Relaxed structures: P63mc CdS(11-20) on I41/a CaWO4(112)

1 cell of CdS(11-20) on 1 of CaWO4(112), with [0001] along [11-1]; the film is strained by +2.8% and −0.4% in the plane and −1.4% along its normal. The learned potential PET-MAD placed the film on the substrate, for up to three pairs of terminations. DFT then relaxed up to 6 Å on each side of the interface, with the rest of the substrate held and the rest of the film rigid, and the same atoms of each slab alone.

The interface (12 Ca, 18 Cd, 48 O, 18 S and 12 W atoms), relaxed in r2SCAN+rVV10:
108
Lattice="6.732 0 0 0 7.3846 0 0 0 50.4" pbc="T T F"
O 0.196 5.688 6.948
O 3.907 5.942 7.871
O 1.712 0.399 8.08
O 4.315 1.527 8.257
W 0.002 5.483 8.635
W 3.347 0.044 8.653
Ca 6.627 1.698 8.822
Ca 3.489 3.776 8.78
O 5.79 3.942 8.827
O 1.61 5.08 9.345
O 6.029 6.965 9.44
O 2.004 2.258 10.014
O 3.331 7.13 10.441
O 5.972 2.203 10.994
O 3.791 4.058 11.083
O 6.373 5.136 11.518
Ca 2.003 5.554 11.74
W 2.013 1.849 11.757
W 5.383 3.684 11.803
Ca 5.35 7.351 11.757
O 1.012 0.387 12.002
O 3.624 1.552 12.474
O 1.362 3.298 12.577
O 4.035 5.851 13.115
O 5.352 3.38 13.557
O 1.303 5.915 14.082
O 5.765 0.312 14.187
O 1.646 1.469 14.604
W 0.657 0 14.879
Ca 4.023 1.846 14.879
Ca 0.657 3.692 14.879
W 4.023 5.538 14.879
O 3.034 4.069 15.155
O 5.646 5.226 15.572
O 3.376 7.008 15.677
O 6.06 2.158 16.202
O 0.645 7.072 16.644
O 3.328 2.223 17.169
O 1.058 4.004 17.275
O 3.671 5.162 17.692
Ca 2.682 0 17.967
W 6.048 1.846 17.967
W 2.682 3.692 17.967
Ca 6.048 5.538 17.967
O 5.059 0.377 18.242
O 0.939 1.534 18.659
O 5.401 3.315 18.764
O 1.353 5.851 19.289
O 2.67 3.38 19.732
O 5.36 5.938 20.291
O 3.079 0.276 20.362
O 5.692 1.454 20.813
W 4.688 0.001 21.097
Ca 1.345 1.862 21.058
Ca 4.707 3.692 21.07
W 1.336 5.548 21.052
O 0.348 4.086 21.343
O 2.942 5.196 21.754
O 0.733 7.022 21.868
O 3.382 2.104 22.317
O 4.683 7.036 22.86
O 0.688 2.232 23.373
O 5.128 4.154 23.466
O 0.942 5.225 23.944
Ca 0.089 0.129 24.102
W 3.42 1.793 24.098
Ca 3.258 5.427 24.133
W 6.721 3.711 24.165
O 2.501 0.312 24.616
O 5.077 1.62 24.683
O 2.745 3.207 24.892
O 6.566 3.612 25.902
S 0.204 0.175 26.961
S 3.691 5.339 26.962
Cd 2.644 0.153 27.302
Cd 6.143 5.249 27.439
Cd 6.187 1.525 28.942
S 3.65 1.652 29.013
Cd 2.851 4.069 28.967
S 0.343 3.881 29.267
S 0.298 0.327 31.061
Cd 2.848 0.361 31.087
S 3.653 5.323 31.064
Cd 6.189 5.328 31.163
S 3.692 1.611 33.128
Cd 6.239 1.599 33.127
S 0.326 4.015 33.127
Cd 2.873 4.027 33.128
S 0.326 0.323 35.173
Cd 2.873 0.335 35.173
S 3.692 5.303 35.173
Cd 6.239 5.292 35.172
S 3.692 1.611 37.218
Cd 6.239 1.599 37.217
S 0.326 4.015 37.218
Cd 2.873 4.027 37.218
Cd 2.844 0.32 39.213
Cd 6.208 5.305 39.211
S 0.29 0.335 39.283
S 3.655 5.29 39.286
S 3.647 1.585 41.28
S 0.278 4.042 41.277
Cd 6.215 1.615 41.378
Cd 2.847 4.01 41.38
Cd 5.924 5.686 42.838
Cd 2.559 7.323 42.84
S 0.239 0.433 43.456
S 3.604 5.192 43.456

The strained slab of P63mc CdS(11-20) alone (18 Cd and 18 S atoms), relaxed in r2SCAN+rVV10:
36
Lattice="6.732 0 0 0 7.3846 0 0 0 30.24" pbc="T T F"
S 0.243 0.437 6.841
S 3.609 5.194 6.838
Cd 5.928 5.692 7.457
Cd 2.563 7.324 7.457
Cd 6.22 1.619 8.917
Cd 2.854 4.013 8.915
S 3.652 1.588 9.015
S 0.286 4.045 9.015
S 0.292 0.338 11.012
S 3.658 5.295 11.011
Cd 2.846 0.324 11.079
Cd 6.212 5.308 11.079
S 3.695 1.614 13.074
Cd 6.242 1.603 13.073
S 0.329 4.019 13.073
Cd 2.876 4.03 13.074
S 0.329 0.327 15.118
Cd 2.876 0.338 15.119
S 3.695 5.307 15.119
Cd 6.242 5.295 15.118
S 3.695 1.614 17.164
Cd 6.242 1.603 17.163
S 0.329 4.019 17.164
Cd 2.876 4.03 17.164
S 0.294 0.339 19.229
Cd 2.847 0.324 19.159
S 3.658 5.294 19.231
Cd 6.211 5.308 19.157
S 3.65 1.589 21.226
S 0.281 4.046 21.223
Cd 6.218 1.619 21.323
Cd 2.851 4.013 21.326
Cd 5.928 5.689 22.784
Cd 2.563 7.326 22.786
S 0.243 0.437 23.401
S 3.608 5.195 23.402
